Relaxed structures: Fd-3m ZrW2(111) on P63/mmc Hf(0001)

1 cell of ZrW2(111) on 3 of Hf(0001), with [1-10] along [1-100]; the film is strained by +2.5% and +2.5% in the plane and −1.7% along its normal. The learned potential PET-MAD placed the film on the substrate, for up to three pairs of terminations. DFT then relaxed up to 6 Å on each side of the interface, with the rest of the substrate held and the rest of the film rigid, and the same atoms of each slab alone.

The interface (15 Hf, 12 W and 6 Zr atoms), relaxed in r2SCAN+rVV10:
33
Lattice="0 5.5126 0 -4.7741 -2.7563 0 0 0 38.4" pbc="T T F"
Hf -3.186 -1.838 7.469
Hf -1.595 0.919 7.469
Hf -0.003 3.675 7.469
Hf -3.183 1.836 9.89
Hf -0.001 1.836 9.89
Hf -1.592 4.593 9.89
Hf -3.183 -1.837 12.453
Hf -1.591 0.919 12.453
Hf 0 3.675 12.453
Hf -4.724 -0.964 14.927
Hf -1.656 -0.941 14.927
Hf -3.174 1.9 14.926
Hf -1.595 0.914 17.332
Hf -0.003 3.674 17.304
Hf -3.185 3.67 18.132
W -0.804 -0.459 19.726
W -3.174 0.915 19.725
W -0.799 2.281 19.723
Zr -3.185 3.667 21.334
W -0.002 3.667 21.882
Zr -1.593 0.911 22.405
W -3.981 -0.468 24.02
W -3.98 2.289 24.024
W -1.593 3.667 24.021
Zr -1.593 0.909 25.636
W -3.184 3.666 26.172
Zr -0.002 3.665 26.703
W -4.769 -1.845 28.345
W -2.387 -0.471 28.342
W -2.387 2.29 28.342
Zr -4.769 0.908 29.871
W -1.592 0.913 30.346
Zr -3.182 3.672 30.83

The strained slab of Fd-3m ZrW2(111) alone (12 W and 6 Zr atoms), relaxed in r2SCAN+rVV10:
18
Lattice="0 5.5126 0 -4.7741 -2.7563 0 0 0 25.6" pbc="T T F"
W -0.841 -0.431 7.298
W -3.149 0.905 7.299
W -0.842 2.229 7.317
Zr -3.2 3.663 8.718
W -0.013 3.672 9.335
Zr -1.61 0.906 9.889
W -3.994 -0.473 11.493
W -3.991 2.294 11.491
W -1.613 3.664 11.493
Zr -1.608 0.91 13.118
W -3.199 -1.846 13.654
Zr -0.017 3.665 14.185
W -2.402 -0.47 15.824
W -0.01 0.912 15.826
W -2.402 2.291 15.824
Zr -0.01 3.665 17.353
W -1.607 0.914 17.827
Zr -3.197 -1.84 18.312
